Relaxed structures: Zn0.4375Cd0.5625Se/Hg0.1875Cd0.0625Mg0.75Se on Zn0.375Cd0.625Se(001)

Each layer is strained to the substrate's lattice, and an alloy is one quasirandom cell.

Bulk Hg0.1875Cd0.0625Mg0.75Se, strained in its (001) plane (1 Cd, 3 Hg, 12 Mg and 16 Se atoms), relaxed in r2SCAN+rVV10:
32
Lattice="8.4004 0 0 0 8.4004 0 0 0 12.0962" pbc="T T T"
Hg 0.005 0.001 0.734
Mg 4.185 0.019 0.701
Mg 4.173 4.204 0.742
Mg 0.007 4.176 0.759
Se 6.283 4.103 2.196
Se 2.18 0 2.294
Se 6.221 0.065 2.252
Se 2.098 4.197 2.255
Mg 2.106 6.293 3.744
Mg 2.129 2.103 3.754
Mg 6.274 2.101 3.806
Hg 6.229 6.265 3.757
Se 0.013 2.126 5.2
Se 0.038 6.291 5.246
Se 4.191 2.103 5.299
Se 4.097 6.297 5.365
Hg 0.011 0.021 6.841
Mg 4.201 0.024 6.805
Cd 0.014 4.196 6.848
Mg 4.199 4.177 6.807
Se 2.184 0.004 8.392
Se 6.23 0.007 8.38
Se 2.171 4.202 8.372
Se 6.244 4.206 8.353
Mg 2.145 2.107 9.843
Mg 6.299 2.115 9.841
Mg 6.294 6.298 9.845
Mg 2.13 6.299 9.855
Se 4.214 2.119 11.343
Se 0.021 2.17 11.266
Se 0.008 6.217 11.291
Se 4.212 6.302 11.358

A superlattice of the two layers (15 Cd, 5 Hg, 18 Mg, 48 Se and 10 Zn atoms), relaxed in r2SCAN:
96
Lattice="8.4004 0 0 0 8.4004 0 0 0 35.7191" pbc="T T T"
Zn 0.038 0.032 0.619
Cd 4.17 0.035 0.627
Zn 0.032 4.151 0.653
Cd 4.163 4.153 0.708
Se 6.416 0.001 1.998
Se 1.987 0.105 2.115
Se 6.427 4.195 2.064
Se 1.96 4.083 2.181
Zn 2.026 2.067 3.598
Cd 6.353 2.071 3.626
Cd 2.038 6.318 3.608
Cd 6.371 6.325 3.614
Se 4.068 2.092 4.971
Se 0.12 1.984 5.142
Se 4.202 6.297 5.111
Se 0.005 6.425 5.281
Cd 4.153 0.042 6.65
Cd 4.139 4.148 6.64
Cd 0.037 4.162 6.629
Zn 0.048 0.051 6.662
Se 6.418 0.126 8.044
Se 1.98 0.002 8.18
Se 6.303 4.089 8.153
Se 2.075 4.204 8.286
Zn 2.042 2.075 9.546
Zn 6.376 2.076 9.532
Cd 6.382 6.339 9.545
Zn 2.031 6.33 9.562
Se 4.209 2.058 10.738
Se 4.091 6.334 10.868
Se 0.008 2.092 10.978
Se 0.125 6.313 11.114
Cd 4.159 4.151 12.328
Zn 0.045 0.049 12.404
Cd 4.158 0.046 12.421
Zn 0.047 4.157 12.377
Se 6.399 4.197 13.729
Se 6.416 0.007 13.786
Se 1.985 0.123 13.921
Se 2.007 4.076 13.866
Cd 2.07 6.284 15.331
Cd 6.334 6.285 15.337
Zn 2.067 2.116 15.355
Cd 6.32 2.12 15.357
Se 4.079 2.108 16.785
Se 0.111 2.196 16.835
Se 4.2 6.295 16.897
Se 0.001 6.226 16.959
Mg 4.156 0.028 18.295
Mg 4.154 4.173 18.323
Hg 0.025 0.051 18.412
Mg 0.03 4.174 18.451
Se 6.189 0.085 19.849
Se 6.256 4.081 19.79
Se 2.209 0.013 19.95
Se 2.132 4.191 19.902
Hg 6.22 6.267 21.333
Mg 2.142 2.112 21.4
Mg 6.259 2.104 21.411
Mg 2.123 6.292 21.361
Se 0 2.122 22.797
Se 0.031 6.285 22.826
Se 4.201 2.105 22.928
Se 4.108 6.291 22.969
Hg 0.001 0.011 24.432
Mg 4.2 0.01 24.397
Cd 0.001 4.195 24.44
Mg 4.198 4.187 24.41
Se 6.232 4.202 25.947
Se 2.183 0.002 25.974
Se 6.218 0.002 25.969
Se 2.167 4.198 25.955
Mg 2.136 2.107 27.42
Mg 6.266 2.11 27.422
Mg 2.135 6.294 27.422
Mg 6.267 6.295 27.42
Se 0.004 2.182 28.812
Se 0.001 6.228 28.82
Se 4.197 2.102 28.943
Se 4.201 6.295 28.947
Hg 0.005 0.006 30.36
Mg 0.008 4.202 30.378
Mg 4.186 4.199 30.428
Mg 4.19 8.399 30.41
Se 6.326 4.124 31.843
Se 6.258 0.051 31.922
Se 2.069 4.201 31.883
Se 2.146 8.395 31.954
Mg 2.055 2.119 33.377
Mg 6.358 2.116 33.423
Mg 2.034 6.276 33.38
Hg 6.356 6.26 33.453
Se 4.194 2.123 34.75
Se 4.098 6.269 34.862
Se 0.021 2.104 34.954
Se 0.091 6.283 35.061
